Relaxed structures from a DFT study of interstitial N in a stack of monoclinic HfO2(010) between W(110) electrodes with 5.6 more O per nm²

They can include metastable forms and reference structures, such as a clean host or a free molecule. Learned potentials proposed many of the starting structures, and made any amorphous part.

A periodic cell (Hf56NO124W75), relaxed in r2SCAN:
256
Lattice="10.59 0 0 -1.6816 10.0883 0 -0.566 0.2273 30.3975" pbc="T T T"
W 2.553 0.845 0.04
W 5.715 6.807 0.025
W 10.508 0.024 0.13
W 2.716 3.463 0.062
W 0.305 5.454 0.088
W 3.103 8.773 0.068
W 6.444 0.394 2.142
W 6.703 3.085 2.146
W 9.15 1.074 2.213
W 4.011 2.418 2.224
W 9.408 3.76 2.198
W 1.507 4.434 2.245
W 4.231 5.109 2.203
W 6.936 5.788 2.162
W -0.958 6.466 2.212
W 4.486 7.804 2.162
W 7.2 8.47 2.181
W -0.678 9.135 2.248
W 2.039 9.8 2.201
W 1.269 1.752 2.257
W 1.741 7.112 2.26
W 2.494 0.712 4.436
W 5.226 1.387 4.386
W 7.929 2.062 4.392
W 0.041 2.745 4.435
W 2.758 3.416 4.429
W 5.482 4.09 4.405
W 8.184 4.754 4.433
W 3.015 6.107 4.449
W 5.726 6.769 4.436
W 3.277 8.782 4.445
W 5.98 9.446 4.428
W 10.378 0.041 4.456
W 0.292 5.425 4.494
W 8.432 7.444 4.458
W 0.562 8.108 4.468
W 6.45 0.36 6.647
W 1.29 1.736 6.621
W 3.985 2.375 6.578
W 6.697 3.042 6.605
W 4.251 5.082 6.635
W 2.073 9.78 6.629
W 9.145 1.044 6.658
W 9.415 3.747 6.7
W 1.534 4.413 6.696
W 6.975 5.782 6.67
W 4.516 7.749 6.74
W 7.198 8.423 6.732
W -0.672 9.106 6.704
W -0.916 6.441 6.765
W 1.799 7.089 6.752
W 5.491 3.999 8.662
W 10.352 0.078 8.752
W 2.534 0.77 8.841
W 5.177 1.337 8.804
W 2.888 3.362 8.845
W 8.184 4.688 8.806
W 7.904 2.073 8.899
W 0.073 2.64 8.869
W 0.631 8.249 8.89
W 3.271 8.785 8.94
W 5.945 9.551 8.909
W 3.059 5.962 8.986
W 5.769 6.568 8.993
W 0.412 5.314 9.072
W 8.525 7.343 9.186
O 7.613 9.019 10.118
N 9.316 5.752 10.172
O 4.896 8.385 10.218
O 0.299 3.752 10.501
O -0.672 8.197 10.493
O 7.813 0.851 10.621
O -0.135 1.223 10.576
O 8.013 3.466 10.65
O 1.737 5.918 10.656
O 4.379 5.96 10.674
O 7.025 6.625 10.722
O 2.072 8.51 10.68
O 2.461 0.726 10.816
O 5.151 1.033 10.816
O 3.027 3.415 10.901
Hf 6.592 2.209 11.635
Hf 1.383 2.321 11.583
Hf 0.617 7.33 11.766
Hf 5.586 7.344 11.896
Hf 9.326 0.175 11.996
Hf 8.317 5.086 11.991
Hf 2.253 10.159 12.129
Hf 3.093 4.998 12.158
O 6.55 4.045 12.612
O 6.014 9.085 12.729
O 1.463 3.936 12.909
O 0.72 8.943 12.942
O -0.781 6.366 13.001
O 0.086 1.388 13.121
O 8.02 1.451 13.127
O 5.389 1.345 13.244
O 4.49 6.324 13.242
O 7.122 6.419 13.248
O 2.727 1.381 13.263
O 1.885 6.406 13.258
O 3.368 8.882 13.383
O 8.564 8.984 13.384
O 9.259 3.97 13.472
O 4.05 3.908 13.594
Hf 0.422 5.009 14.231
Hf -0.384 10.079 14.23
Hf 4.944 10.054 14.226
Hf 5.764 4.961 14.278
Hf 8.454 7.313 14.636
Hf 4.01 2.208 14.719
Hf 9.296 2.265 14.653
Hf 3.16 7.282 14.713
O -0.434 8.343 15.35
O 4.905 8.321 15.339
O 5.772 3.249 15.36
O 0.398 3.3 15.362
O 2.577 0.827 15.744
O 7.896 0.845 15.674
O -0.944 5.905 15.742
O 1.713 5.877 15.731
O 7.025 5.87 15.739
O -0.071 0.84 15.762
O 5.247 0.796 15.814
O 4.373 5.88 15.81
O 2.229 8.349 16.133
O 7.529 8.339 16.101
O 3.088 3.273 16.18
O 8.386 3.281 16.151
Hf 1.352 2.218 16.829
Hf 6.676 2.196 16.849
Hf 0.502 7.265 16.818
Hf 5.815 7.25 16.834
Hf 3.099 5.002 17.281
Hf 8.398 5.008 17.257
Hf 7.575 10.044 17.255
Hf 2.267 10.052 17.285
O 1.366 3.945 17.928
O 6.672 3.941 17.93
O 0.536 8.986 17.937
O 5.836 8.996 17.915
O 0.09 1.325 18.295
O 5.39 1.336 18.319
O -0.761 6.374 18.282
O 4.543 6.382 18.312
O 2.729 1.347 18.379
O 8.039 1.334 18.367
O 1.886 6.399 18.367
O 7.185 6.393 18.375
O 9.307 3.936 18.747
O 8.471 8.978 18.741
O 4.021 3.941 18.759
O 3.189 8.982 18.752
Hf 0.457 4.977 19.416
Hf 5.762 4.977 19.426
Hf -0.372 10.028 19.423
Hf 4.931 10.022 19.427
Hf 3.18 7.243 19.848
Hf 4.022 2.195 19.857
Hf 9.318 2.202 19.861
Hf 8.474 7.247 19.855
O 0.46 3.233 20.507
O 5.754 3.243 20.531
O -0.377 8.289 20.513
O 4.929 8.292 20.52
O 2.605 0.778 20.879
O 7.9 0.786 20.897
O 1.755 5.844 20.858
O 7.049 5.852 20.883
O -0.053 0.802 20.994
O 5.249 0.803 20.986
O -0.892 5.848 20.956
O 4.406 5.857 20.965
O 3.088 3.233 21.306
O 8.389 3.238 21.32
O 2.272 8.289 21.336
O 7.582 8.288 21.361
Hf 1.383 2.156 22.012
Hf 6.68 2.167 22.019
Hf 0.549 7.218 21.995
Hf 5.847 7.238 22.013
Hf 3.131 4.964 22.411
Hf 8.424 4.973 22.439
Hf 2.309 10.006 22.459
Hf 7.585 10.006 22.484
O 1.404 3.898 23.07
O 6.706 3.895 23.113
O 0.559 8.938 23.139
O 5.853 8.951 23.152
O 0.112 1.261 23.547
O 2.761 1.31 23.486
O 5.42 1.287 23.526
O -0.736 6.367 23.473
O 1.933 6.363 23.477
O 4.581 6.364 23.484
O 7.224 6.359 23.544
O 8.045 1.299 23.562
O 4.074 3.909 23.848
O 9.335 3.882 23.863
O 3.225 8.939 23.941
O 8.469 8.935 24.003
Hf 0.489 4.953 24.527
Hf 5.802 4.97 24.56
Hf -0.364 9.928 24.605
Hf 4.933 9.961 24.66
Hf 3.992 2.196 24.991
Hf 3.247 7.174 25.028
Hf 9.279 2.176 25.051
Hf 8.511 7.187 25.109
O 0.381 3.243 25.641
O 5.631 3.326 25.766
O -0.391 8.276 25.845
O 4.933 8.255 25.829
O 1.838 5.791 25.913
O 2.558 0.794 25.951
O 7.122 5.791 26.021
O 7.847 0.779 26.097
O -0.816 5.79 26.075
O 4.479 5.812 26.135
O 5.19 0.892 26.281
O 2.952 3.243 26.331
O -0.159 0.849 26.448
O 8.207 3.265 26.357
O 2.258 8.316 26.398
O 7.492 8.267 26.58
Hf 0.764 7.01 27.138
Hf 1.264 2.329 27.241
Hf 6.588 2.32 27.236
Hf 5.958 6.976 27.202
Hf 2.047 10.001 27.445
Hf 7.414 9.969 27.647
Hf 3.524 4.688 27.701
Hf 8.899 4.722 27.712
O -0.487 3.093 28.284
O 2.286 1 28.437
O 2.46 6.314 28.395
O 4.831 2.981 28.548
O 1.953 3.738 28.5
O -0.174 5.869 28.484
O 7.516 0.992 28.623
O 7.717 6.279 28.627
O 1.053 8.537 28.629
O 7.341 3.652 28.714
O 5.112 5.723 28.68
O 5.894 8.354 28.798
O -1.783 8.982 28.991
O 3.418 10.183 29.019
W 4.644 1.703 30.343
W -0.482 2.922 30.277
W 7.899 7.607 30.305
W -0.076 8.409 30.336
W 5.469 9.761 30.3
W 7.49 2.287 30.377
W 4.871 4.329 30.35
W 7.635 4.983 30.367
W 2.434 6.362 30.38

A periodic cell (Hf56NO124W75), relaxed in r2SCAN:
256
Lattice="10.59 0 0 -1.6816 10.0883 0 -0.566 0.2273 30.3975" pbc="T T T"
W 2.518 0.921 0.044
W 5.677 6.902 0.007
W 10.469 0.105 0.132
W 2.675 3.545 0.069
W 0.258 5.53 0.089
W 3.063 8.861 0.069
W 6.403 0.498 2.144
W 9.107 1.171 2.22
W 3.966 2.516 2.229
W 6.656 3.184 2.169
W 9.358 3.853 2.212
W 4.192 5.207 2.207
W 6.892 5.878 2.171
W -1.003 6.558 2.207
W 1.698 7.21 2.246
W 4.45 7.901 2.158
W 7.157 8.566 2.185
W 2.002 9.902 2.208
W 1.224 1.852 2.264
W 1.461 4.529 2.252
W -0.72 9.237 2.254
W 2.442 0.834 4.449
W 5.18 1.505 4.406
W 7.87 2.178 4.432
W -0.022 2.857 4.449
W 2.712 3.524 4.438
W 5.436 4.198 4.431
W 2.977 6.212 4.439
W 5.677 6.879 4.432
W 3.233 8.907 4.425
W 5.934 9.566 4.432
W 10.326 0.159 4.457
W 8.129 4.868 4.453
W 0.246 5.539 4.487
W 8.379 7.548 4.456
W 0.511 8.226 4.456
W 1.218 1.84 6.638
W 3.929 2.53 6.6
W 2.056 9.917 6.639
W 6.411 0.476 6.686
W 9.109 1.168 6.69
W 6.652 3.199 6.681
W 9.344 3.86 6.728
W 1.443 4.532 6.668
W 4.178 5.188 6.666
W 6.884 5.851 6.708
W -1 6.531 6.742
W 1.762 7.238 6.694
W 4.444 7.892 6.71
W 7.17 8.552 6.676
W -0.724 9.217 6.699
W 10.341 0.208 8.818
W 2.41 0.794 8.814
W 5.141 1.532 8.768
W 2.682 3.418 8.829
W 5.528 6.896 8.789
W 0.642 8.283 8.784
W 7.792 2.155 8.929
W -0.047 2.877 8.921
W 2.909 6.125 8.894
W 6.023 9.613 8.938
W 5.332 4.122 9.022
W 8.058 4.806 9.011
W 0.356 5.533 8.956
W 8.264 7.469 8.966
W 3.222 8.979 9.096
O -0.512 7.223 10.137
O 5.058 8.386 10.203
O -0.746 4.482 10.288
O 7.797 9.027 10.289
N 5.095 0.659 10.522
O 4.372 6.138 10.485
O 7.736 0.856 10.598
O -0.291 1.484 10.636
O 7.812 3.397 10.644
O 1.741 5.773 10.637
O 7.648 6.222 10.692
O 2.008 8.417 10.738
O 2.35 0.629 10.829
O 2.837 3.267 10.816
O 5.216 3.856 10.985
Hf 6.323 2.212 11.545
Hf 1.374 2.164 11.669
Hf 5.902 7.124 11.72
Hf 0.738 7.178 11.822
Hf 9.254 0.133 12.033
Hf 3.313 4.84 11.955
Hf 8.429 4.792 12.106
Hf 2.238 10.058 12.086
O 6.023 8.887 12.659
O 1.533 3.878 12.802
O 0.656 8.856 12.896
O 6.887 3.764 12.976
O -0.685 6.199 12.99
O 4.671 6.256 13.077
O 0.091 1.251 13.155
O 2.703 1.31 13.248
O 5.344 1.271 13.166
O 8.019 1.275 13.206
O 2.032 6.295 13.19
O 7.246 6.261 13.204
O 3.33 8.845 13.42
O 8.548 8.89 13.404
O 9.493 3.757 13.461
O 4.104 3.842 13.562
Hf 0.551 4.871 14.217
Hf -0.373 9.976 14.241
Hf 4.962 9.959 14.165
Hf 5.826 4.872 14.27
Hf 8.501 7.215 14.631
Hf 4.027 2.136 14.706
Hf 9.321 2.126 14.692
Hf 3.242 7.194 14.654
O -0.388 8.236 15.332
O 4.982 8.232 15.283
O 0.465 3.18 15.369
O 5.722 3.192 15.431
O 2.608 0.74 15.731
O 7.902 0.741 15.707
O -0.882 5.796 15.727
O 1.779 5.791 15.7
O 7.073 5.798 15.722
O -0.045 0.735 15.786
O 5.272 0.712 15.762
O 4.424 5.811 15.777
O 8.402 3.208 16.125
O 2.294 8.239 16.107
O 7.587 8.243 16.116
O 3.103 3.199 16.162
Hf 1.395 2.133 16.842
Hf 6.694 2.119 16.833
Hf 0.555 7.169 16.797
Hf 5.856 7.18 16.813
Hf 8.439 4.934 17.246
Hf 2.305 9.958 17.248
Hf 3.143 4.931 17.257
Hf 7.592 9.96 17.262
O 1.415 3.873 17.932
O 6.725 3.865 17.94
O 0.568 8.907 17.907
O 5.855 8.916 17.909
O 0.118 1.257 18.305
O 5.414 1.261 18.293
O -0.724 6.308 18.272
O 1.927 6.324 18.35
O 4.579 6.313 18.292
O 2.771 1.261 18.368
O 8.066 1.26 18.38
O 7.223 6.321 18.365
O 4.064 3.872 18.737
O 9.352 3.864 18.729
O 3.218 8.916 18.741
O 8.5 8.912 18.75
Hf 0.491 4.916 19.403
Hf 5.798 4.917 19.41
Hf -0.335 9.958 19.407
Hf 4.957 9.968 19.418
Hf 4.047 2.137 19.844
Hf 3.209 7.185 19.837
Hf 9.344 2.142 19.86
Hf 8.501 7.184 19.852
O 0.483 3.182 20.505
O 5.777 3.188 20.524
O -0.345 8.228 20.5
O 4.956 8.238 20.51
O 1.779 5.799 20.85
O 2.624 0.732 20.872
O 7.919 0.741 20.903
O 7.072 5.807 20.882
O -0.026 0.749 20.994
O 5.274 0.751 20.972
O -0.865 5.791 20.952
O 4.432 5.804 20.956
O 3.114 3.185 21.299
O 8.415 3.194 21.322
O 2.302 8.24 21.329
O 7.611 8.24 21.363
Hf 1.402 2.116 22.006
Hf 6.699 2.133 22.017
Hf 0.573 7.172 21.988
Hf 5.869 7.2 22.007
Hf 3.149 4.925 22.4
Hf 8.443 4.935 22.438
Hf 2.326 9.969 22.443
Hf 7.6 9.972 22.477
O 1.418 3.864 23.063
O 6.717 3.868 23.11
O 0.575 8.903 23.124
O 5.865 8.922 23.142
O 0.122 1.237 23.549
O 2.776 1.271 23.485
O 5.426 1.267 23.516
O -0.719 6.339 23.468
O 1.952 6.326 23.479
O 4.596 6.341 23.477
O 8.06 1.266 23.57
O 7.242 6.328 23.554
O 4.084 3.892 23.85
O 9.347 3.859 23.873
O 3.236 8.918 23.933
O 8.486 8.911 23.998
Hf 0.508 4.928 24.527
Hf 5.818 4.957 24.559
Hf -0.344 9.906 24.581
Hf 4.942 9.948 24.642
Hf 3.982 2.187 24.994
Hf 3.257 7.161 25.022
Hf 9.28 2.161 25.067
Hf 8.522 7.174 25.109
O 0.396 3.221 25.636
O 5.632 3.317 25.752
O 4.94 8.244 25.806
O -0.384 8.268 25.838
O 1.855 5.774 25.931
O 2.534 0.787 25.954
O 7.817 0.779 26.107
O -0.797 5.779 26.067
O 4.495 5.806 26.131
O 7.142 5.777 26.052
O 5.176 0.901 26.284
O 2.954 3.229 26.351
O 8.209 3.262 26.372
O 2.266 8.317 26.394
O -0.195 0.872 26.499
O 7.498 8.271 26.574
Hf 0.767 7.018 27.135
Hf 6.573 2.346 27.239
Hf 5.953 6.997 27.206
Hf 1.233 2.346 27.273
Hf 2.032 10.014 27.432
Hf 3.493 4.72 27.69
Hf 8.847 4.781 27.703
Hf 7.359 9.967 27.656
O -0.515 3.176 28.291
O 2.428 6.355 28.403
O 2.307 1.052 28.452
O 1.92 3.791 28.501
O -0.241 5.951 28.49
O 7.495 1.063 28.643
O 4.799 3.062 28.561
O 7.66 6.349 28.645
O 1.019 8.577 28.62
O 7.298 3.719 28.711
O 5.06 5.792 28.693
O 5.792 8.453 28.721
O -1.817 9.043 29.014
O 3.377 10.268 29.025
W -0.522 3.007 30.275
W 7.867 7.682 30.346
W -0.101 8.495 30.337
W 5.441 9.826 30.291
W 4.609 1.787 30.353
W 7.453 2.366 30.38
W 4.835 4.409 30.357
W 7.591 5.056 30.374
W 2.398 6.441 30.387

A periodic cell (Hf56NO124W75), relaxed in r2SCAN:
256
Lattice="10.59 0 0 -1.6816 10.0883 0 -0.566 0.2273 30.3975" pbc="T T T"
W 2.508 0.924 0.04
W 5.668 6.905 0.005
W 10.458 0.109 0.132
W 2.662 3.547 0.066
W 0.249 5.534 0.086
W 3.053 8.862 0.069
W 6.392 0.503 2.144
W 9.093 1.175 2.219
W 3.954 2.519 2.228
W 6.646 3.191 2.167
W 9.346 3.855 2.211
W 4.179 5.211 2.203
W 6.881 5.879 2.169
W -1.016 6.562 2.207
W 1.683 7.213 2.244
W 4.44 7.906 2.155
W 7.146 8.569 2.185
W 1.988 9.904 2.203
W 1.212 1.854 2.265
W 1.448 4.531 2.251
W -0.732 9.244 2.252
W 2.427 0.838 4.45
W 5.162 1.513 4.397
W 7.857 2.18 4.439
W -0.039 2.86 4.448
W 2.7 3.526 4.438
W 5.424 4.203 4.426
W 2.964 6.215 4.429
W 5.666 6.888 4.426
W 3.217 8.915 4.419
W 5.918 9.575 4.431
W 10.309 0.16 4.462
W 8.118 4.874 4.457
W 0.23 5.541 4.485
W 8.369 7.552 4.455
W 0.493 8.23 4.456
W 1.193 1.836 6.637
W 3.923 2.533 6.608
W 2.035 9.926 6.638
W 6.385 0.487 6.693
W 9.099 1.174 6.7
W 6.628 3.21 6.685
W 9.333 3.865 6.733
W 1.432 4.53 6.652
W 4.173 5.196 6.655
W 6.881 5.86 6.699
W 1.747 7.24 6.681
W 4.423 7.891 6.684
W 7.156 8.575 6.684
W -0.742 9.22 6.707
W -1.012 6.535 6.76
W 2.382 0.791 8.809
W 5.113 1.555 8.815
W 2.651 3.407 8.809
W 2.903 6.12 8.843
W 5.566 6.948 8.763
W 0.643 8.267 8.778
W 5.911 9.627 8.846
W 10.333 0.185 8.882
W 7.758 2.183 8.911
W -0.046 2.87 8.922
W 0.373 5.526 8.944
W 8.03 4.817 9.011
W 8.25 7.51 9.003
W 5.332 4.185 9.102
W 3.188 8.973 9.08
O -0.463 7.167 10.122
O 5.008 8.366 10.199
O -0.719 4.465 10.277
O 4.515 5.964 10.306
N 5.129 0.64 10.525
O 8.133 8.974 10.468
O 7.802 0.807 10.555
O -0.291 1.527 10.64
O 7.836 3.387 10.654
O 1.816 5.793 10.658
O 7.695 6.203 10.7
O 2.007 8.429 10.74
O 2.357 0.631 10.834
O 2.822 3.281 10.796
O 5.215 3.758 11.037
Hf 6.404 2.16 11.57
Hf 1.385 2.161 11.676
Hf 5.969 7.134 11.685
Hf 0.761 7.17 11.822
Hf 9.295 0.109 12.024
Hf 3.313 4.819 11.974
Hf 8.458 4.782 12.107
Hf 2.243 10.059 12.09
O 6.05 8.883 12.644
O 1.562 3.872 12.815
O 0.67 8.85 12.903
O 6.913 3.766 12.98
O -0.664 6.192 12.995
O 4.689 6.249 12.983
O 0.11 1.241 13.158
O 5.352 1.265 13.169
O 8.014 1.283 13.186
O 2.047 6.286 13.207
O 7.266 6.268 13.202
O 2.717 1.31 13.252
O 3.343 8.845 13.419
O 9.524 3.744 13.458
O 8.552 8.897 13.465
O 4.105 3.853 13.59
Hf 0.566 4.87 14.23
Hf 4.981 9.954 14.159
Hf 5.838 4.875 14.255
Hf -0.358 9.965 14.253
Hf 8.516 7.209 14.642
Hf 4.044 2.132 14.711
Hf 9.336 2.115 14.687
Hf 3.252 7.202 14.657
O -0.364 8.224 15.342
O 5.01 8.221 15.263
O 0.481 3.172 15.371
O 5.744 3.191 15.421
O 2.625 0.736 15.737
O 7.92 0.732 15.697
O -0.864 5.783 15.732
O 1.793 5.787 15.711
O 7.085 5.789 15.718
O -0.03 0.732 15.793
O 5.291 0.707 15.763
O 4.436 5.812 15.758
O 8.42 3.198 16.123
O 2.316 8.236 16.111
O 7.608 8.228 16.136
O 3.121 3.191 16.171
Hf 1.408 2.129 16.848
Hf 6.708 2.115 16.827
Hf 0.569 7.162 16.809
Hf 5.87 7.175 16.812
Hf 8.45 4.925 17.246
Hf 3.156 4.929 17.255
Hf 2.318 9.959 17.252
Hf 7.605 9.954 17.264
O 1.427 3.871 17.933
O 6.734 3.859 17.936
O 0.583 8.903 17.912
O 5.859 8.914 17.901
O 0.13 1.252 18.309
O 5.425 1.259 18.291
O -0.714 6.303 18.275
O 4.589 6.307 18.284
O 2.782 1.257 18.372
O 8.077 1.255 18.377
O 1.94 6.319 18.355
O 7.233 6.314 18.364
O 4.073 3.869 18.739
O 9.362 3.859 18.73
O 3.228 8.913 18.743
O 8.508 8.91 18.755
Hf 0.501 4.91 19.406
Hf 5.808 4.912 19.408
Hf -0.326 9.953 19.411
Hf 4.967 9.965 19.416
Hf 4.056 2.135 19.846
Hf 3.218 7.182 19.839
Hf 9.352 2.136 19.861
Hf 8.509 7.179 19.853
O 0.491 3.177 20.506
O 5.787 3.184 20.522
O -0.337 8.223 20.501
O 4.967 8.233 20.506
O 2.632 0.728 20.874
O 7.927 0.737 20.901
O 1.786 5.794 20.852
O 7.08 5.803 20.881
O -0.018 0.744 20.996
O 5.282 0.747 20.971
O -0.857 5.786 20.952
O 4.44 5.8 20.953
O 3.121 3.181 21.299
O 8.423 3.189 21.322
O 2.31 8.235 21.329
O 7.62 8.235 21.364
Hf 1.408 2.112 22.008
Hf 6.706 2.129 22.017
Hf 0.579 7.167 21.99
Hf 5.876 7.196 22.006
Hf 3.155 4.923 22.399
Hf 8.448 4.93 22.437
Hf 2.332 9.967 22.441
Hf 7.606 9.968 22.477
O 1.423 3.861 23.063
O 6.721 3.865 23.109
O 0.58 8.899 23.123
O 5.868 8.92 23.138
O 0.126 1.233 23.55
O 2.78 1.268 23.484
O 5.429 1.264 23.515
O -0.714 6.335 23.467
O 1.956 6.322 23.48
O 4.599 6.338 23.474
O 8.064 1.262 23.569
O 7.246 6.324 23.554
O 4.087 3.889 23.849
O 9.351 3.855 23.872
O 3.239 8.915 23.932
O 8.489 8.908 23.998
Hf 0.511 4.923 24.527
Hf 5.821 4.954 24.557
Hf -0.339 9.902 24.579
Hf 4.945 9.945 24.639
Hf 3.982 2.185 24.995
Hf 3.26 7.159 25.021
Hf 9.282 2.158 25.068
Hf 8.524 7.171 25.108
O 0.398 3.216 25.635
O 5.631 3.315 25.749
O 4.943 8.24 25.801
O -0.382 8.264 25.835
O 1.859 5.77 25.931
O 2.535 0.782 25.953
O 7.816 0.776 26.105
O -0.795 5.775 26.065
O 4.497 5.804 26.129
O 7.145 5.772 26.053
O 5.176 0.9 26.284
O 2.953 3.224 26.352
O 8.208 3.26 26.37
O 2.268 8.314 26.393
O -0.199 0.871 26.504
O 7.499 8.268 26.572
Hf 0.767 7.016 27.134
Hf 6.57 2.346 27.237
Hf 5.951 6.995 27.206
Hf 1.227 2.345 27.277
Hf 2.033 10.012 27.431
Hf 3.488 4.72 27.686
Hf 8.838 4.785 27.699
Hf 7.353 9.963 27.654
O -0.522 3.183 28.29
O 2.423 6.357 28.403
O 2.31 1.056 28.451
O 1.912 3.798 28.497
O -0.254 5.962 28.49
O 7.492 1.068 28.64
O 4.793 3.063 28.559
O 7.65 6.354 28.645
O 1.011 8.579 28.614
O 7.29 3.723 28.708
O 5.051 5.793 28.693
O 5.777 8.458 28.708
O -1.824 9.044 29.017
O 3.379 10.263 29.027
W -0.533 3.013 30.275
W -0.109 8.498 30.334
W 5.425 9.829 30.282
W 4.605 1.789 30.354
W 7.445 2.37 30.375
W 4.826 4.408 30.356
W 7.581 5.06 30.373
W 2.386 6.444 30.387
W 7.854 7.688 30.352
